Relaxed structures: amorphous SiO2/HfO2 with an oxide layer of 75% C and 25% Sc

Each slab has the added oxide between SiO2 below and HfO2 above. Learned potentials melted, quenched and relaxed it. DFT then relaxed only its middle, for up to 12 steps.

A slab (C6Hf24O111Sc2Si24), relaxed in r2SCAN:
167
Lattice="10.5 0 0 0 10.5 0 0 0 30" pbc="T T F"
O 3.78 10.468 5.207
O 1.109 0.936 5.286
O 9.047 0.356 5.497
O 6.567 9.819 5.466
O 8.426 7.992 5.624
Si 2.573 0.771 5.967
Si 8.095 9.594 5.998
Si 10.237 1.318 6.121
O 10.096 2.97 6.131
O 6.473 6.124 6.123
Si 5.128 10.182 6.131
O 3.135 2.263 6.305
O 8.878 5.301 6.37
Si 7.968 6.648 6.48
O 5.051 3.951 6.651
O 5.435 1.147 6.813
O 4.681 8.892 7.017
Si 4.541 2.48 7.101
Si 9.962 4.317 7.093
Si 5.628 5.337 7.274
O 0.673 5.413 7.373
O 2.347 10.496 7.403
O 8.275 9.634 7.611
O 10.433 0.871 7.676
O 2.32 7.533 7.791
O 4.578 6.407 7.881
O 7.896 7.128 8.049
Si 3.906 7.888 8.03
Si 0.96 6.769 8.267
O 10.276 7.886 8.255
Si 1.273 0.52 8.507
O 9.624 3.639 8.54
O 6.603 4.826 8.472
Si 8.754 8.41 8.563
O 4.354 2.448 8.708
O 1.931 1.764 9.291
O 4.035 8.354 9.538
O 0.927 9.933 9.666
Si 3.457 1.79 9.852
O 1.216 6.706 9.86
O 8.373 8.857 10.041
Si 6.789 5.116 10.063
Si 9.704 3.86 10.156
O 4.032 0.332 10.269
O 6.55 6.707 10.401
O 8.278 4.61 10.517
O 0.556 4.534 10.668
Si 3.932 9.313 10.795
O 9.852 2.437 10.956
O 5.632 4.413 10.996
O 3.164 5.495 11.024
O 3.424 2.655 11.176
Si 1.504 5.799 11.191
Si 0.996 9.666 11.268
Si 8.647 8.987 11.615
O 2.516 9.139 11.606
O 5.229 8.844 11.676
Si 6.146 7.484 11.764
O 10.245 8.755 11.793
Si 4.448 5.11 11.907
O 8.245 0.004 12.085
O 0.814 0.556 12.076
Si 0.168 2.021 12.299
O 7.595 7.982 12.394
O 1.186 6.27 12.633
O 5.252 6.399 12.626
Si 3.081 2.765 12.739
O 1.448 2.856 12.9
O 3.925 4.127 13.136
O 9.448 2.003 13.422
Si 8.359 0.8 13.473
O 3.727 1.514 13.539
O 6.948 1.08 14.204
C 2.916 9.179 14.35
O 1.792 8.997 14.417
O 4.078 9.348 14.362
O 9.187 10.197 14.472
O 8.984 5.382 14.575
C 9.626 6.346 14.637
Sc 5.057 0.964 14.783
O 10.21 7.323 14.818
O 1.779 5.085 15.341
O 6.251 4.244 15.393
O 7.801 8.835 15.505
C 6.222 5.37 15.593
C 8.651 9.776 15.562
C 2.455 5.86 15.781
O 6.184 6.518 15.827
O 3.919 2.291 16.05
O 3.196 6.641 16.236
O 8.99 10.338 16.65
C 2.946 1.805 16.702
Sc 6.239 8.606 16.679
O 5.231 10.227 16.671
O 2.699 0.53 16.763
O 2.236 2.592 17.463
O 5.008 8.29 18.335
O 7.569 8.522 18.277
Hf 3.845 10.152 18.307
O 7.569 1.675 18.407
O 4.885 5.13 18.439
O 7.639 5.119 18.4
O 2.516 8.531 18.365
O 10.076 1.679 18.51
O 10.095 5.132 18.465
O 2.375 5.182 18.464
O 4.579 1.65 18.644
O 10.095 8.572 18.557
Hf 8.858 10.433 18.67
Hf 8.774 3.376 18.826
Hf 3.624 3.519 18.761
Hf 3.523 6.808 18.829
Hf 8.88 6.827 18.845
O 2.151 0.097 19.651
Hf 6.176 1.588 19.913
Hf 0.964 5.127 19.945
Hf 1.076 8.728 19.873
Hf 0.923 1.627 19.977
Hf 6.256 5.113 19.957
Hf 6.272 8.58 19.986
O 2.12 3.28 20.088
O 7.393 10.326 20.119
O 7.362 3.357 20.245
O 2.088 6.916 20.25
O 7.416 6.863 20.248
O 4.865 10.191 20.252
O 4.873 3.431 20.433
O 10.071 3.411 20.424
O 4.842 6.848 20.432
O 10.093 6.803 20.435
O 10.161 10.385 20.402
O 0.757 1.608 22.075
O 6.01 1.609 22.081
O 0.76 5.104 22.073
O 6.009 5.11 22.081
O 0.759 8.606 22.075
O 6.012 8.605 22.079
O 3.484 1.611 22.277
O 8.73 1.609 22.269
O 3.483 5.112 22.275
O 8.732 5.112 22.268
O 3.482 8.613 22.277
O 8.734 8.609 22.269
Hf 4.598 3.363 22.566
Hf 9.847 3.36 22.555
Hf 4.596 6.863 22.567
Hf 9.848 6.86 22.556
Hf 4.598 10.361 22.568
Hf 9.847 10.361 22.557
Hf 2.011 1.61 23.661
Hf 7.264 1.608 23.663
Hf 2.01 5.108 23.661
Hf 7.266 5.11 23.662
Hf 2.009 8.609 23.663
Hf 7.266 8.607 23.663
O 0.717 3.361 24.029
O 5.971 3.363 24.038
O 0.717 6.86 24.03
O 5.97 6.865 24.037
O 0.718 10.36 24.03
O 5.972 10.359 24.038
O 3.159 3.36 24.089
O 8.411 3.36 24.081
O 3.156 6.861 24.09
O 8.414 6.859 24.086
O 3.158 10.361 24.092
O 8.413 10.359 24.084

A slab (C6Hf24O111Sc2Si24), relaxed in r2SCAN:
167
Lattice="10.5 0 0 0 10.5 0 0 0 30" pbc="T T F"
O 0.8 4.905 5.277
O 2.121 7.28 5.261
O 0.813 2.128 5.622
O 10.127 7.461 5.632
O 3.674 9.359 5.566
O 4.831 1.484 5.67
O 3.021 3.514 5.737
Si 0.868 6.426 5.844
O 6.137 9.443 5.901
Si 1.425 3.586 6.025
O 0.05 10.174 6.035
Si 4.831 10.38 6.144
Si 3.241 7.932 6.232
Si 4.372 2.923 6.426
O 5.405 4.219 6.41
O 4.287 6.705 6.417
Si 9.913 8.779 6.585
O 6.742 6.724 6.653
Si 0.687 0.964 6.772
O 8.355 8.876 6.815
Si 6.857 8.357 6.897
Si 5.452 5.758 7.024
O 2.126 0.716 7.514
O 1.055 6.288 7.463
O 1.073 3.748 7.6
O 2.691 8.242 7.75
O 4.603 10.493 7.737
O 10.264 1.556 7.996
O 4.023 2.496 7.969
O 0.096 8.623 8.047
Si 3.498 0.993 8.367
Si 1.317 7.613 8.353
O 6.269 8.581 8.383
O 5.309 5.519 8.63
Si 0.381 2.865 8.755
O 9.919 3.676 9.69
O 7.396 4.223 9.759
O 3.42 0.74 9.917
O 1.79 2.758 9.859
O 1.396 7.262 9.9
Si 6.446 9.168 9.867
Si 6.037 5.072 10.027
O 6.878 0.221 10.104
C 2.279 3.841 10.056
O 2.738 4.862 10.112
O 7.809 8.39 10.364
O 4.939 9.099 10.544
Si 8.596 3.623 10.723
O 6.297 6.421 10.866
O 8.473 2.025 10.956
O 5.086 4.187 11.011
Si 3.704 10.065 11.038
O 2.241 9.363 11.158
Si 1.37 7.994 11.371
Si 7.644 0.748 11.462
O 10.261 8.129 11.696
Si 8.669 8.498 11.752
O 8.749 4.403 12.078
O 8.605 10.087 12.082
O 1.197 3.818 12.212
O 4.065 0.371 12.364
O 2.224 7.13 12.399
Si 6.356 6.727 12.467
O 6.584 1.099 12.597
Si 4.944 4.304 12.656
O 7.745 7.537 12.747
O 4.965 7.426 12.887
O 3.682 5.184 13.085
O 4.801 2.819 13.154
O 6.307 5.186 13.178
Si 5.119 1.225 13.27
C 1.277 3.3 13.259
Si 3.493 6.798 13.399
Sc 8.344 4.355 14.09
O 8.878 2.355 14.329
O 1.346 2.772 14.278
O 0.503 9.425 14.518
O 5.013 0.778 14.769
O 9.597 5.441 14.94
O 3.21 7.232 14.857
C 9.986 9.095 14.988
O 8.952 8.774 15.395
C 8.433 2.258 15.526
O 3.808 3.271 15.775
O 7.71 3.261 15.973
O 2.005 1.102 16.323
O 8.651 1.293 16.327
Hf 4.12 1.516 16.413
Si 10.28 5.706 16.424
O 0.76 6.987 16.45
O 3.02 9.669 16.487
O 0.739 4.412 16.74
Sc 2.585 7.54 16.741
C 1.986 10.397 16.722
Hf 2.645 4.121 17.169
O 3.72 5.821 17.207
O 0.981 9.931 17.388
O 9.029 5.918 17.467
O 5.754 1.266 17.574
Hf 7.793 2.104 18.145
O 3.272 2.463 18.259
O 6.638 3.817 18.665
O 9.141 3.619 18.779
O 2.785 7.561 18.876
O 5.925 9.192 18.937
Hf 7.989 5.372 19.024
O 9.426 1.203 19.238
O 2.577 4.677 19.155
O 6.161 6.335 19.221
O 3.006 10.348 19.21
Hf 0.584 0.053 19.324
Hf 4.99 0.424 19.338
Hf 4.104 5.995 19.255
O 9.735 8.861 19.416
O 6.887 1.481 19.873
C 8.782 8.539 20.142
O 1.166 1.788 20.225
O 8.299 7.306 20.151
Hf 2.767 3.067 20.342
Hf 9.963 2.959 20.499
Hf 6.199 8.061 20.473
Hf 2.961 8.746 20.483
O 4.479 1.953 20.635
Hf 6.117 3.195 20.566
O 4.511 4.478 20.831
O 4.376 7.226 20.83
O 8.055 9.369 20.832
O 8.021 4.291 20.936
O 0.94 4.173 20.973
O 1.161 9.576 20.957
O 4.72 9.698 21.051
O 9.793 3.147 22.617
O 2.794 3.15 22.613
O 6.291 3.152 22.615
O 2.793 8.399 22.629
O 6.292 8.4 22.63
O 9.792 8.396 22.628
O 2.794 0.425 22.817
O 6.296 0.425 22.819
O 9.794 0.419 22.822
O 2.793 5.677 22.814
O 6.298 5.677 22.819
O 9.795 5.675 22.815
Hf 1.044 4.562 23.099
Hf 4.544 4.565 23.099
Hf 8.046 4.562 23.103
Hf 1.045 9.81 23.113
Hf 4.544 9.812 23.113
Hf 8.043 9.81 23.115
Hf 2.795 1.901 24.199
Hf 6.294 1.9 24.2
Hf 9.795 1.896 24.201
Hf 2.794 7.143 24.209
Hf 6.296 7.146 24.21
Hf 9.796 7.143 24.209
O 1.045 0.752 24.631
O 4.545 0.753 24.63
O 8.044 0.751 24.635
O 1.047 3.191 24.57
O 4.54 3.193 24.57
O 8.04 3.189 24.572
O 1.044 5.997 24.63
O 4.544 5.998 24.629
O 8.049 5.996 24.633
O 1.044 8.438 24.585
O 4.543 8.438 24.585
O 8.039 8.437 24.586

A slab (C6Hf24O111Sc2Si24), relaxed in r2SCAN:
167
Lattice="10.5 0 0 0 10.5 0 0 0 30" pbc="T T F"
O 8.537 1.519 5.314
O 7.318 6.586 5.416
O 7.627 9.33 5.35
O 9.685 7.836 5.546
O 8.149 4.062 5.589
O 0.241 3.421 5.656
O 1.026 5.926 5.82
Si 7.677 0.293 6.045
Si 9.214 2.897 5.973
O 5.529 4.662 5.961
Si 8.112 7.9 5.98
O 2.837 4.144 6.208
Si 7.079 5.138 6.15
Si 0.442 7.311 6.399
O 6.146 0.677 6.478
Si 1.261 4.443 6.458
O 1.574 8.473 6.665
Si 4.309 4.074 6.886
O 4.557 2.524 7.199
O 8.451 0.153 7.462
O 9.367 2.627 7.571
O 7.882 7.853 7.601
O 7.405 5.312 7.742
Si 5.653 1.527 7.797
O 10.353 6.924 7.849
O 3.285 7.091 7.962
Si 2.449 8.462 8.048
O 0.984 4.418 8.077
Si 8.473 1.536 8.331
O 4.376 4.827 8.321
O 7.002 2.208 8.4
O 3.362 9.729 8.396
Si 7.291 6.694 8.59
O 5.745 7.101 8.739
Si 4.351 6.326 8.897
O 5.175 0.715 9.1
O 1.441 8.463 9.295
Si 0.25 7.394 9.416
Si 3.768 0.172 9.649
Si 0.588 4.56 9.605
O 8.978 1.389 9.84
O 9.516 4.348 9.833
O 2.875 1.46 10.01
O 7.775 6.228 10.049
O 0.878 6.069 10.108
O 9.714 8.114 10.43
O 1.327 3.47 10.475
O 4.033 5.993 10.452
Si 8.427 4.966 10.832
O 6.394 9.068 10.949
O 3.854 9.779 11.012
Si 2.433 2.539 11.146
Si 8.452 2.026 11.23
O 7.663 3.489 11.219
O 3.614 3.555 11.601
O 0.194 10.239 11.71
O 7.37 1.003 11.845
Si 4.216 5.048 11.774
Si 9.95 8.794 11.926
Si 5.029 9.097 11.86
O 9.721 2.166 12.195
Si 7.154 9.942 12.151
O 8.671 5.485 12.322
O 1.796 1.743 12.394
O 4.561 7.616 12.39
O 5.629 4.949 12.481
O 8.479 9.168 12.573
Si 0.339 1.062 12.654
O 3.216 5.931 12.863
O 0.208 7.852 12.941
C 3.496 7.188 13.046
O 5.787 9.865 13.092
Sc 7.371 4.478 13.318
O 2.875 7.935 13.79
O 0.027 0.665 14.162
Sc 0.987 7.703 14.743
O 8.416 3.725 14.777
O 6.727 5.966 14.985
C 5.638 5.959 15.426
O 10.496 3.534 15.505
Si 0.717 0.383 15.625
O 9.281 7.432 15.579
C 8.359 8.159 15.566
O 7.442 8.853 15.562
O 2.019 1.35 15.713
C 9.296 3.888 15.713
O 0.943 9.309 15.712
O 4.551 5.956 15.801
O 1.761 6.404 16.018
O 6.479 1.657 16.372
O 8.934 4.426 16.806
O 10.331 1.016 16.853
Hf 1.314 2.697 16.983
C 2.18 5.853 17.09
O 2.106 4.579 17.187
C 6.618 1.998 17.517
O 2.659 6.539 18.058
O 7.758 2.246 18.157
O 2.589 2.176 18.428
O 5.568 2.193 18.374
O 0.033 2.841 18.627
O 5.397 6.509 18.56
O 8.14 9.6 18.602
O 8.12 6.296 18.658
O 2.847 9.67 18.658
O 5.333 9.663 18.726
Hf 9.38 0.74 18.844
O 0.126 6.24 18.759
O 0.093 9.546 18.761
Hf 9.371 4.653 18.868
Hf 4.144 7.967 19.011
Hf 3.966 0.789 19.07
Hf 9.269 7.919 19.194
O 7.869 4.258 20.091
Hf 6.568 6.105 20.091
Hf 1.5 2.697 20.237
Hf 6.617 2.687 20.226
O 2.533 4.377 20.233
Hf 1.48 9.61 20.217
Hf 6.751 9.697 20.19
O 7.873 0.957 20.325
Hf 1.522 6.048 20.258
O 2.613 7.787 20.362
O 0.073 0.918 20.527
O 7.8 7.936 20.536
O 2.625 0.893 20.577
O 5.297 0.947 20.652
O 0.021 4.43 20.656
O 5.452 4.36 20.656
O 0.081 7.919 20.735
O 5.287 7.927 20.68
O 1.22 2.645 22.332
O 6.467 2.65 22.311
O 1.218 6.15 22.334
O 6.465 6.154 22.314
O 1.219 9.652 22.333
O 6.465 9.661 22.309
O 9.192 2.647 22.519
O 3.938 2.652 22.515
O 3.936 6.154 22.511
O 9.193 6.151 22.522
O 9.192 9.65 22.517
O 3.936 9.653 22.513
Hf 5.055 0.903 22.794
Hf 10.31 0.899 22.814
Hf 5.054 4.404 22.795
Hf 10.307 4.399 22.816
Hf 5.053 7.905 22.792
Hf 10.308 7.901 22.816
Hf 2.474 2.65 23.914
Hf 7.715 2.648 23.9
Hf 2.475 6.151 23.914
Hf 7.715 6.152 23.901
Hf 2.474 9.651 23.915
Hf 7.716 9.652 23.898
O 1.179 0.903 24.291
O 3.623 0.9 24.331
O 6.423 0.908 24.27
O 8.865 0.898 24.333
O 1.177 4.401 24.291
O 3.622 4.403 24.329
O 6.422 4.405 24.268
O 8.861 4.398 24.332
O 1.179 7.903 24.291
O 3.623 7.901 24.33
O 6.423 7.91 24.264
O 8.863 7.902 24.334

A slab (C6Hf24O111Sc2Si24), relaxed in r2SCAN:
167
Lattice="10.5 0 0 0 10.5 0 0 0 30" pbc="T T F"
O 0.289 7.352 5.29
O 8.168 8.371 5.289
O 7.539 0.433 5.449
O 5.524 9.154 5.42
O 8.546 5.795 5.498
O 2.95 8.216 5.495
O 7.878 3.098 5.824
Si 9.219 7.242 5.823
Si 7.068 9.426 5.891
Si 4.06 9.236 6.15
O 3.415 0.221 6.151
O 9.895 1.526 6.218
O 10.325 4.081 6.195
Si 1.636 7.568 6.217
Si 8.265 1.59 6.326
O 1.94 2.366 6.344
Si 8.732 4.411 6.317
Si 0.412 2.685 6.76
O 2.099 6.208 6.99
Si 2.875 1.327 7.195
O 9.375 7.399 7.441
O 1.203 8.597 7.407
O 7.112 9.356 7.522
O 4.313 8.902 7.701
O 4.19 2.051 7.841
O 7.849 1.303 7.905
O 8.316 4.594 7.861
Si 10.303 8.498 8.204
O 9.588 9.929 8.154
O 1.874 0.763 8.385
O 0.317 2.795 8.389
O 5.764 4.244 8.39
O 3.12 4.274 8.415
Si 2.657 5.803 8.464
Si 8.041 10.284 8.49
Si 4.426 3.384 8.743
O 3.954 6.67 8.92
Si 7.23 4.528 9.038
Si 4.152 8.254 9.14
Si 0.918 1.671 9.377
O 1.52 5.988 9.592
O 10.452 8.092 9.75
O 7.468 5.926 9.858
O 2.836 8.839 9.891
O 7.778 9.949 10.044
O 7.484 3.347 10.124
O 5.387 8.635 10.113
O 10.177 1.097 10.279
O 4.495 3.035 10.309
O 1.927 2.191 10.53
Si 0.636 6.881 10.592
O 4.964 0.584 11.083
O 9.947 5.932 11.145
Si 8.325 6.132 11.234
Si 2.524 8.888 11.484
Si 8.002 9.308 11.538
Si 5.224 9.532 11.471
Si 4.753 2.113 11.597
O 8.209 7.703 11.643
Si 7.48 3.354 11.752
O 1.519 7.634 11.76
O 1.925 10.333 11.828
Si 9.748 1.195 11.865
Si 2.007 1.452 11.976
O 8.634 2.313 12.187
O 7.804 4.903 12.201
O 9.167 10.207 12.236
O 6.059 2.764 12.315
O 3.962 8.861 12.266
O 6.589 9.51 12.325
O 3.423 1.998 12.576
O 0.57 1.679 12.724
O 1.643 4.572 12.67
C 0.826 4.663 13.495
O 5.81 6.771 13.454
O 0.013 4.759 14.314
C 5.871 7.298 14.477
O 3.171 3.799 15.151
O 5.908 7.856 15.505
C 3.637 2.966 15.794
O 6.545 3.304 15.756
O 6.997 5.495 16.055
O 0.928 1.957 16.333
C 7.124 4.281 16.349
O 4.071 2.067 16.418
C 0.912 0.891 16.775
O 3.458 7.314 16.996
O 0.899 10.297 17.189
O 7.721 3.902 17.481
Sc 5.542 6.405 17.49
O 4.77 4.501 17.627
Sc 5.894 2.793 17.726
C 3.314 8.302 17.739
O 4.089 9.334 17.653
O 2.412 8.341 18.733
O 7.044 6.29 18.921
O 5.876 1.167 19.067
O 4.685 6.688 19.219
O 9.728 0.556 19.348
O 2.552 3.255 19.274
O 9.761 3.304 19.289
O 9.735 8.573 19.315
O 6.348 8.954 19.274
O 2.688 0.437 19.44
O 2.422 5.74 19.441
O 9.818 5.809 19.376
O 6.142 3.72 19.538
Hf 4.129 4.608 19.604
Hf 8.111 4.618 19.566
Hf 0.926 9.799 19.637
Hf 4.596 10.029 19.582
Hf 0.881 4.472 19.825
Hf 8.118 9.706 19.791
Hf 6.193 7.178 20.65
Hf 9.667 1.953 20.848
Hf 2.843 7.182 20.792
Hf 2.659 1.921 20.874
Hf 6.125 2.166 20.943
Hf 9.763 7.161 20.855
O 4.382 8.516 20.923
O 1.11 8.311 20.972
O 4.314 3.144 21.103
O 7.975 3.097 21.056
O 7.988 8.301 21.148
O 7.855 0.579 21.247
O 0.919 3.038 21.241
O 0.906 0.511 21.296
O 4.526 0.659 21.303
O 7.91 5.797 21.273
O 0.869 5.788 21.393
O 4.462 5.816 21.365
O 2.684 1.721 22.985
O 6.181 1.718 22.983
O 9.684 1.716 22.983
O 2.677 6.969 22.979
O 6.184 6.966 22.981
O 9.686 6.966 22.981
O 2.682 4.442 23.174
O 6.184 4.441 23.174
O 9.683 4.438 23.17
O 2.684 9.694 23.175
O 6.183 9.691 23.173
O 9.683 9.69 23.172
Hf 0.934 0.311 23.466
Hf 4.434 0.311 23.467
Hf 7.934 0.308 23.465
Hf 0.932 5.56 23.463
Hf 4.433 5.558 23.462
Hf 7.935 5.557 23.463
Hf 2.683 2.975 24.567
Hf 6.183 2.973 24.566
Hf 9.683 2.974 24.565
Hf 2.682 8.223 24.563
Hf 6.183 8.223 24.563
Hf 9.683 8.223 24.564
O 0.933 1.683 24.938
O 4.434 1.684 24.939
O 7.933 1.682 24.935
O 0.933 6.932 24.937
O 4.429 6.933 24.93
O 7.935 6.932 24.933
O 0.931 4.125 24.992
O 4.432 4.125 24.992
O 7.935 4.124 24.993
O 0.932 9.374 24.993
O 4.434 9.373 24.992
O 7.932 9.373 24.992

A slab (C6Hf24O111Sc2Si24), relaxed in r2SCAN:
167
Lattice="10.5 0 0 0 10.5 0 0 0 30" pbc="T T F"
O 8.62 4.161 5.224
O 5.714 4.137 5.417
O 0.747 5.16 5.382
O 2.702 7.331 5.51
O 5.277 7.773 5.696
O 3.892 2.138 5.844
O 7.341 6.293 5.833
Si 7.195 4.681 5.895
Si 10.064 4.243 6.044
O 3.81 9.864 6.021
O 3.202 4.806 6.133
Si 2.022 5.938 6.099
Si 4.367 3.67 6.267
Si 3.845 8.242 6.264
O 0.061 2.708 6.393
O 7.486 8.92 6.482
Si 6.628 7.547 6.55
O 9.301 0.423 6.663
Si 3.911 0.792 6.802
Si 8.727 9.537 7.314
O 7.202 4.192 7.433
O 9.757 8.275 7.396
Si 9.943 1.676 7.517
O 9.688 4.899 7.495
O 1.394 6.51 7.482
O 2.667 0.768 7.813
O 5.21 1.019 7.798
O 4.679 3.568 7.856
O 3.847 7.892 7.868
O 6.277 7.185 8.117
Si 0.535 7.675 8.202
Si 8.517 4.153 8.352
O 1.433 8.998 8.446
O 8.979 2.593 8.469
O 0.371 0.977 8.649
Si 1.675 0.043 8.85
Si 5.148 2.332 8.785
O 8.257 10.079 8.764
Si 4.896 7.31 8.975
O 6.521 2.622 9.608
O 4.418 5.884 9.647
O 0.023 6.997 9.585
O 8.236 4.991 9.686
O 4.033 2.11 9.948
O 4.969 8.322 10.251
Si 8.398 10.039 10.35
O 2.209 10.493 10.368
O 2.029 5.683 10.747
O 7.64 8.665 10.74
O 9.931 9.81 10.849
Si 3.608 5.555 11.034
Si 0.585 6.351 10.956
O 7.805 0.872 11.085
Si 7.02 2.294 11.128
Si 8.483 4.996 11.277
Si 4.116 2.459 11.524
O 10.077 5.202 11.517
O 7.911 3.528 11.742
O 3.856 4.07 11.67
Si 4.718 8.181 11.862
Si 2.516 10.451 11.949
O 5.655 2.169 12.033
O 7.759 6.282 11.99
O 0.683 7.604 11.982
O 4.065 6.696 12.112
Si 7.651 7.91 12.164
Si 10.422 9.022 12.192
O 3.09 1.461 12.316
O 3.697 9.368 12.296
O 6.133 8.22 12.717
O 1.129 10.009 12.746
O 8.979 8.569 12.941
O 5.337 0.223 14.305
O 2.416 4.978 14.317
C 3.507 4.742 14.552
O 4.613 4.476 14.732
O 8.312 4.846 14.73
C 5.724 1.211 14.756
O 9.179 1.152 15.151
O 6.149 2.197 15.236
O 0.256 2.831 15.386
C 7.587 5.07 15.598
C 10.039 1.76 15.674
O 1.499 7.456 15.956
O 7.61 8.244 15.995
O 3.403 1.871 16.224
C 0.863 6.598 16.336
C 7.297 9.286 16.365
O 6.843 5.274 16.477
O 0.178 5.711 16.656
O 6.965 10.348 16.725
O 0.238 1.095 16.86
Hf 1.731 2.624 16.931
Sc 4.791 2.973 16.945
O 3.229 4.257 17.166
O 5.25 1.532 18.435
O 1.089 3.814 18.502
O 8.602 1.394 18.634
O 1.991 1.495 18.575
O 5.371 4.103 18.629
O 5.237 6.61 18.598
O 8.726 9.425 18.619
O 8.645 4.173 18.693
O 1.699 6.449 18.662
O 8.677 6.644 18.668
O 1.636 9.449 18.684
O 5.226 9.475 18.724
Hf 10.4 0.192 18.808
Hf 3.537 5.491 18.85
Hf 6.941 0.215 18.999
Hf 10.361 5.439 19.043
Sc 3.488 0.145 19.058
Hf 6.986 5.511 19.077
Hf 8.693 2.774 20.149
Hf 1.706 2.752 20.202
Hf 5.194 2.767 20.196
Hf 1.698 8.054 20.151
Hf 5.175 8.07 20.171
Hf 8.733 8.097 20.18
O 10.485 1.637 20.271
O 3.369 4.221 20.438
O 10.451 6.923 20.433
O 3.461 6.962 20.366
O 3.51 1.667 20.485
O 6.891 1.66 20.451
O 6.938 6.961 20.471
O 6.998 9.491 20.631
O 10.402 9.452 20.618
O 6.939 4.219 20.66
O 10.41 4.21 20.673
O 3.433 9.435 20.663
O 1.683 3.064 22.297
O 5.182 3.07 22.295
O 8.69 3.064 22.297
O 1.686 8.313 22.305
O 5.185 8.318 22.302
O 8.694 8.313 22.306
O 1.682 0.341 22.5
O 5.184 0.343 22.494
O 8.686 0.34 22.499
O 1.685 5.592 22.498
O 5.186 5.596 22.49
O 8.687 5.593 22.494
Hf 3.436 4.481 22.779
Hf 6.935 4.483 22.778
Hf 10.436 4.479 22.783
Hf 3.432 9.73 22.787
Hf 6.934 9.731 22.787
Hf 10.436 9.728 22.791
Hf 1.683 1.819 23.885
Hf 5.183 1.819 23.879
Hf 8.684 1.817 23.883
Hf 1.686 7.065 23.889
Hf 5.187 7.066 23.885
Hf 8.689 7.064 23.888
O 6.932 3.113 24.249
O 3.434 0.673 24.309
O 6.932 0.673 24.307
O 10.432 0.671 24.313
O 3.433 3.114 24.253
O 10.433 3.113 24.258
O 3.439 5.919 24.306
O 6.936 5.92 24.306
O 10.435 5.918 24.311
O 3.434 8.362 24.261
O 6.937 8.362 24.258
O 10.439 8.36 24.268
